Relaxed structures: Fd-3m ScNi2(111) on P63/mmc Ru(0001)

4 cells of ScNi2(111) on 13 of Ru(0001), with [01-1] along [7-5-20]; the film is strained by +0.6% and +0.6% in the plane and −0.3% along its normal. The learned potential PET-MAD placed the film on the substrate, for up to three pairs of terminations. DFT then relaxed up to 6 Å on each side of the interface, with the rest of the substrate held and the rest of the film rigid, and the same atoms of each slab alone.

The interface (48 Ni, 78 Ru and 24 Sc atoms), relaxed in r2SCAN+rVV10:
150
Lattice="-2.6992 9.3502 0 -6.7479 -7.0126 0 0 0 35.84" pbc="T T F"
Ru -6.747 -5.455 6.51
Ru -5.397 -3.118 6.51
Ru -6.747 -0.78 6.51
Ru -4.048 -0.78 6.51
Ru -1.349 -0.78 6.51
Ru -8.097 1.557 6.51
Ru -5.397 1.557 6.51
Ru -2.698 1.557 6.51
Ru -6.747 3.895 6.51
Ru -4.048 3.895 6.51
Ru -1.349 3.895 6.51
Ru -5.397 6.232 6.51
Ru -2.698 6.232 6.51
Ru -6.748 -3.896 8.562
Ru -4.049 -3.896 8.562
Ru -8.097 -1.558 8.562
Ru -5.398 -1.558 8.562
Ru -2.699 -1.558 8.562
Ru -6.748 0.78 8.562
Ru -4.049 0.78 8.562
Ru -1.349 0.78 8.562
Ru -8.097 3.117 8.562
Ru -5.398 3.117 8.562
Ru -2.699 3.117 8.562
Ru -4.049 5.455 8.562
Ru -2.699 7.792 8.562
Ru -6.749 -5.455 10.714
Ru -5.399 -3.118 10.714
Ru -6.749 -0.78 10.714
Ru -4.049 -0.78 10.714
Ru -1.35 -0.78 10.714
Ru -8.098 1.557 10.714
Ru -5.399 1.557 10.714
Ru -2.7 1.557 10.714
Ru -6.749 3.895 10.714
Ru -4.049 3.895 10.714
Ru -1.35 3.895 10.714
Ru -5.399 6.232 10.714
Ru -2.7 6.232 10.714
Ru -6.747 -3.884 12.863
Ru -4.048 -3.888 12.863
Ru -5.396 -1.551 12.863
Ru -2.689 -1.552 12.87
Ru -8.1 -1.543 12.872
Ru -6.753 0.798 12.869
Ru -4.054 0.785 12.852
Ru -1.357 0.776 12.873
Ru -8.103 3.121 12.87
Ru -5.399 3.128 12.851
Ru -2.694 3.124 12.854
Ru -4.035 5.464 12.868
Ru -2.698 7.8 12.868
Ru -6.776 -5.446 14.97
Ru -5.396 -3.118 14.989
Ru -6.727 -0.759 14.975
Ru -4.044 -0.782 14.971
Ru -1.328 -0.801 15.018
Ru -8.125 1.553 15.013
Ru -5.4 1.569 14.969
Ru -2.713 1.553 14.963
Ru -6.748 3.896 14.969
Ru -4.039 3.89 14.967
Ru -1.347 3.897 14.972
Ru -5.391 6.206 14.969
Ru -2.689 6.259 15.014
Ru -8.014 -1.571 17.038
Ru -2.746 -1.622 17.034
Ru -4.082 0.75 17.042
Ru -2.65 3.105 17.042
Ru -8.129 3.194 17.032
Ru -5.408 3.163 17.04
Ru -6.758 -3.874 17.07
Ru -4.05 -3.921 17.068
Ru -5.369 -1.56 17.067
Ru -6.745 0.849 17.051
Ru -1.413 0.752 17.053
Ru -3.984 5.418 17.054
Ru -2.689 7.793 17.209
Ni -2.917 1.453 19.092
Ni -5.381 1.802 19.088
Ni -3.847 3.767 19.085
Ni -5.604 -4.524 19.159
Ni -4.073 -2.586 19.16
Ni -6.523 -2.214 19.16
Ni -2.236 -0.816 19.207
Ni -7.158 0.065 19.243
Ni -0.515 0.804 19.239
Ni -7.691 2.358 19.213
Ni -2.222 5.494 19.213
Ni -4.485 6.166 19.24
Sc -4.711 -0.392 20.142
Sc -1.353 3.14 20.129
Sc -6.083 4.276 20.136
Sc -2.706 7.799 20.416
Ni -4.049 2.347 21.033
Ni -5.966 -5.842 21.128
Ni -2.748 -2.231 21.127
Ni -7.488 -1.25 21.13
Sc -5.399 -3.115 21.506
Sc -2.031 0.474 21.547
Sc -6.685 1.53 21.548
Sc -3.44 5.029 21.548
Ni -7.078 -4.856 23.014
Ni -6.075 -0.781 23.011
Ni -8.455 -0.197 23.032
Ni -4.394 0.98 23.009
Ni -9.095 2.143 23.03
Ni -2.694 2.733 23.009
Ni -5.063 3.329 23.008
Ni -5.747 5.665 23.011
Ni -4.051 7.432 23.03
Ni -7.771 -2.545 23.053
Ni -3.729 -1.336 23.053
Ni -7.401 3.905 23.056
Sc -5.4 -3.105 24.493
Sc -2.026 0.402 24.493
Sc -6.75 1.571 24.493
Sc -3.376 5.077 24.493
Ni -4.725 -0.378 24.986
Ni -1.351 3.128 24.986
Ni -6.075 4.297 24.986
Ni -2.701 7.803 24.986
Sc -6.075 -5.832 25.411
Sc -2.701 -2.326 25.411
Sc -7.424 -1.157 25.411
Sc -4.05 2.349 25.411
Ni -4.381 -4.084 26.957
Ni -6.752 -3.496 26.957
Ni -5.06 -1.741 26.958
Ni -1.007 -0.577 26.957
Ni -3.378 0.01 26.957
Ni -5.731 0.591 26.957
Ni -8.101 1.179 26.957
Ni -1.686 1.766 26.958
Ni -6.41 2.934 26.958
Ni -2.357 4.098 26.957
Ni -4.727 4.685 26.957
Ni -3.036 6.441 26.958
Sc -6.069 -5.829 28.323
Sc -2.695 -2.322 28.323
Sc -7.419 -1.153 28.323
Sc -4.045 2.353 28.323
Ni -5.396 -3.105 28.895
Ni -2.022 0.401 28.895
Ni -6.745 1.57 28.895
Ni -3.371 5.076 28.895
Sc -4.72 -0.377 29.369
Sc -1.347 3.13 29.369
Sc -6.07 4.298 29.369
Sc -2.696 7.805 29.369

The strained slab of Fd-3m ScNi2(111) alone (48 Ni and 24 Sc atoms), relaxed in r2SCAN+rVV10:
72
Lattice="-2.6992 9.3502 0 -6.7479 -7.0126 0 0 0 24" pbc="T T F"
Ni -5.732 -4.458 6.93
Ni -4.063 -2.724 6.937
Ni -6.4 -2.146 6.937
Ni -2.357 -0.952 6.93
Ni -7.082 0.217 6.93
Ni -0.689 0.782 6.938
Ni -3.026 1.36 6.937
Ni -5.412 1.951 6.937
Ni -7.75 2.529 6.938
Ni -3.707 3.723 6.93
Ni -2.038 5.458 6.938
Ni -4.375 6.036 6.938
Sc -4.722 -0.379 8.047
Sc -1.348 3.128 8.047
Sc -6.072 4.297 8.047
Sc -2.698 7.803 8.051
Ni -6.071 -5.832 8.789
Ni -2.698 -2.326 8.789
Ni -7.421 -1.157 8.789
Ni -4.047 2.349 8.788
Sc -5.397 -3.106 9.236
Sc -2.024 0.401 9.236
Sc -6.745 1.57 9.236
Sc -3.373 5.074 9.236
Ni -7.085 -4.858 10.72
Ni -7.76 -2.526 10.715
Ni -3.712 -1.351 10.72
Ni -6.07 -0.768 10.72
Ni -8.435 -0.183 10.72
Ni -4.386 0.981 10.715
Ni -9.109 2.15 10.715
Ni -2.696 2.738 10.72
Ni -5.061 3.324 10.72
Ni -7.419 3.907 10.72
Ni -5.735 5.656 10.715
Ni -4.045 7.413 10.72
Sc -5.398 -3.109 12.183
Sc -2.024 0.398 12.183
Sc -6.747 1.566 12.183
Sc -3.373 5.073 12.183
Ni -4.723 -0.382 12.676
Ni -1.349 3.124 12.676
Ni -6.072 4.293 12.676
Ni -2.698 7.799 12.676
Sc -6.072 -5.836 13.101
Sc -2.698 -2.33 13.101
Sc -7.422 -1.161 13.101
Sc -4.048 2.345 13.101
Ni -4.378 -4.088 14.648
Ni -6.749 -3.501 14.647
Ni -5.058 -1.745 14.648
Ni -1.005 -0.582 14.648
Ni -3.375 0.006 14.647
Ni -5.728 0.587 14.648
Ni -8.099 1.174 14.647
Ni -1.684 1.761 14.648
Ni -6.407 2.93 14.648
Ni -2.354 4.094 14.648
Ni -4.725 4.681 14.647
Ni -3.033 6.436 14.648
Sc -6.066 -5.833 16.013
Sc -2.692 -2.326 16.013
Sc -7.416 -1.158 16.013
Sc -4.042 2.349 16.013
Ni -5.393 -3.109 16.585
Ni -2.019 0.397 16.585
Ni -6.743 1.566 16.585
Ni -3.369 5.072 16.585
Sc -4.718 -0.381 17.059
Sc -1.344 3.125 17.059
Sc -6.068 4.294 17.059
Sc -2.694 7.8 17.059

The interface (48 Ni, 78 Ru and 24 Sc atoms), relaxed in r2SCAN+rVV10:
150
Lattice="-2.6992 9.3502 0 -6.7479 -7.0126 0 0 0 35.84" pbc="T T F"
Ru -6.747 -5.455 6.667
Ru -5.397 -3.118 6.667
Ru -6.747 -0.78 6.667
Ru -4.048 -0.78 6.667
Ru -1.349 -0.78 6.667
Ru -8.097 1.557 6.667
Ru -5.397 1.557 6.667
Ru -2.698 1.557 6.667
Ru -6.747 3.895 6.667
Ru -4.048 3.895 6.667
Ru -1.349 3.895 6.667
Ru -5.397 6.232 6.667
Ru -2.698 6.232 6.667
Ru -6.748 -3.896 8.72
Ru -4.049 -3.896 8.72
Ru -8.097 -1.558 8.72
Ru -5.398 -1.558 8.72
Ru -2.699 -1.558 8.72
Ru -6.748 0.78 8.72
Ru -4.049 0.78 8.72
Ru -1.349 0.78 8.72
Ru -8.097 3.117 8.72
Ru -5.398 3.117 8.72
Ru -2.699 3.117 8.72
Ru -4.049 5.455 8.72
Ru -2.699 7.792 8.72
Ru -6.749 -5.455 10.871
Ru -5.399 -3.118 10.871
Ru -6.749 -0.78 10.871
Ru -4.049 -0.78 10.871
Ru -1.35 -0.78 10.871
Ru -8.098 1.557 10.871
Ru -5.399 1.557 10.871
Ru -2.7 1.557 10.871
Ru -6.749 3.895 10.871
Ru -4.049 3.895 10.871
Ru -1.35 3.895 10.871
Ru -5.399 6.232 10.871
Ru -2.7 6.232 10.871
Ru -6.744 -3.897 13.016
Ru -4.06 -3.889 13.029
Ru -8.097 -1.552 13.01
Ru -5.388 -1.56 13.014
Ru -2.692 -1.546 13.034
Ru -6.741 0.797 13.017
Ru -4.049 0.781 13.035
Ru -1.356 0.791 13.034
Ru -8.093 3.119 13.029
Ru -5.395 3.133 13.026
Ru -2.716 3.118 13.014
Ru -4.065 5.465 13.017
Ru -2.698 7.816 13.014
Ru -5.425 -3.115 15.135
Ru -6.701 -0.769 15.085
Ru -4.066 -0.808 15.143
Ru -1.325 -0.783 15.138
Ru -8.086 1.531 15.136
Ru -2.709 1.582 15.139
Ru -1.366 3.844 15.091
Ru -6.749 3.892 15.119
Ru -4.035 3.917 15.133
Ru -2.734 6.264 15.083
Ru -6.74 -5.461 15.154
Ru -5.396 1.566 15.154
Ru -5.408 6.229 15.153
Ru -8.101 -1.552 17.009
Ru -6.806 -3.917 17.244
Ru -4.144 -3.949 17.224
Ru -2.637 -1.487 17.225
Ru -6.691 0.727 17.245
Ru -4.003 0.692 17.229
Ru -1.441 0.79 17.224
Ru -7.999 3.063 17.225
Ru -5.397 3.221 17.224
Ru -4.025 5.516 17.248
Ru -5.437 -1.614 17.317
Ru -2.728 3.168 17.312
Ru -2.642 7.783 17.302
Sc -6.731 -6.212 19.36
Ni -5.889 -3.449 19.448
Sc -3.296 -2.8 19.357
Sc -8.043 -1.627 19.36
Ni -2.677 -0.031 19.427
Ni -7.575 1.221 19.449
Sc -4.795 1.904 19.356
Ni -4.033 4.459 19.441
Sc -5.318 -0.79 19.983
Sc -2.034 2.628 19.969
Sc -6.744 3.874 19.958
Sc -3.379 7.371 19.974
Ni -6.374 -4.85 21.52
Ni -7.018 -2.57 21.516
Ni -2.992 -1.375 21.526
Ni -7.76 -0.191 21.505
Ni -1.36 0.365 21.531
Ni -3.689 0.915 21.523
Ni -6.114 1.52 21.522
Ni -2.704 4.996 21.503
Ni -5.006 5.574 21.524
Ni -4.693 -3.142 21.563
Ni -8.428 2.113 21.563
Ni -4.369 3.272 21.561
Sc -5.386 -0.807 22.97
Sc -2 2.702 22.962
Sc -6.73 3.868 22.968
Sc -3.354 7.366 22.966
Ni -6.74 -6.242 23.475
Ni -3.327 -2.767 23.476
Ni -8.082 -1.596 23.454
Ni -4.723 1.889 23.473
Sc -6.05 -3.532 23.975
Sc -2.681 -0.034 23.968
Sc -7.416 1.136 23.974
Sc -4.027 4.631 23.972
Ni -4.365 -1.796 25.416
Ni -6.737 -1.209 25.415
Ni -5.044 0.551 25.417
Ni -0.991 1.711 25.416
Ni -3.363 2.298 25.415
Ni -5.715 2.879 25.416
Ni -8.086 3.466 25.415
Ni -1.67 4.058 25.417
Ni -6.394 5.226 25.417
Ni -2.341 6.386 25.416
Ni -4.712 6.973 25.415
Ni -3.02 8.733 25.417
Sc -6.057 -3.547 26.918
Sc -2.683 -0.04 26.918
Sc -7.406 1.128 26.918
Sc -4.032 4.635 26.918
Ni -5.383 -0.82 27.335
Ni -2.009 2.687 27.335
Ni -6.732 3.856 27.335
Ni -3.359 7.362 27.335
Sc -6.732 -6.275 28.086
Sc -3.358 -2.768 28.086
Sc -8.081 -1.6 28.086
Sc -4.707 1.907 28.086
Ni -5.06 -4.507 29.199
Ni -7.386 -3.933 29.199
Ni -5.725 -2.206 29.199
Ni -1.686 -1.001 29.199
Ni -4.012 -0.426 29.199
Ni -6.41 0.168 29.199
Ni -8.735 0.742 29.199
Ni -2.351 1.3 29.199
Ni -7.074 2.469 29.199
Ni -3.036 3.674 29.199
Ni -5.361 4.249 29.199
Ni -3.7 5.976 29.199

The strained slab of Fd-3m ScNi2(111) alone (48 Ni and 24 Sc atoms), relaxed in r2SCAN+rVV10:
72
Lattice="-2.6992 9.3502 0 -6.7479 -7.0126 0 0 0 24" pbc="T T F"
Sc -6.739 -6.261 6.902
Sc -3.365 -2.754 6.902
Sc -8.089 -1.585 6.902
Sc -4.715 1.921 6.902
Ni -6.063 -3.526 7.404
Ni -2.689 -0.02 7.404
Ni -7.413 1.149 7.404
Ni -4.039 4.655 7.404
Sc -5.391 -0.809 8.024
Sc -2.017 2.697 8.024
Sc -6.74 3.866 8.024
Sc -3.366 7.372 8.024
Ni -6.403 -4.897 9.348
Ni -4.704 -3.133 9.345
Ni -7.083 -2.545 9.344
Ni -3.029 -1.391 9.348
Ni -7.752 -0.222 9.348
Ni -1.33 0.373 9.345
Ni -3.709 0.962 9.344
Ni -6.053 1.542 9.345
Ni -8.433 2.13 9.344
Ni -4.378 3.284 9.348
Ni -2.679 5.048 9.345
Ni -5.059 5.637 9.344
Sc -5.389 -0.797 10.9
Sc -2.015 2.71 10.9
Sc -6.738 3.879 10.9
Sc -3.364 7.385 10.9
Ni -6.74 -6.259 11.326
Ni -3.366 -2.752 11.326
Ni -8.09 -1.584 11.326
Ni -4.716 1.923 11.326
Sc -6.066 -3.532 11.798
Sc -2.692 -0.025 11.798
Sc -7.415 1.143 11.798
Sc -4.041 4.65 11.798
Ni -4.374 -1.783 13.275
Ni -6.745 -1.196 13.273
Ni -5.053 0.564 13.276
Ni -1 1.723 13.275
Ni -3.371 2.31 13.273
Ni -5.723 2.892 13.275
Ni -8.095 3.479 13.273
Ni -1.679 4.07 13.276
Ni -6.402 5.239 13.276
Ni -2.349 6.398 13.275
Ni -4.721 6.985 13.273
Ni -3.028 8.745 13.276
Sc -6.065 -3.534 14.777
Sc -2.691 -0.028 14.777
Sc -7.415 1.141 14.777
Sc -4.041 4.647 14.777
Ni -5.392 -0.807 15.194
Ni -2.018 2.699 15.194
Ni -6.741 3.868 15.194
Ni -3.367 7.374 15.194
Sc -6.74 -6.262 15.945
Sc -3.366 -2.756 15.945
Sc -8.09 -1.587 15.945
Sc -4.716 1.919 15.945
Ni -5.069 -4.495 17.058
Ni -7.394 -3.92 17.058
Ni -5.733 -2.193 17.058
Ni -1.695 -0.989 17.058
Ni -4.02 -0.414 17.058
Ni -6.418 0.18 17.058
Ni -8.744 0.755 17.058
Ni -2.359 1.313 17.058
Ni -7.083 2.482 17.058
Ni -3.044 3.686 17.058
Ni -5.37 4.261 17.058
Ni -3.709 5.988 17.058
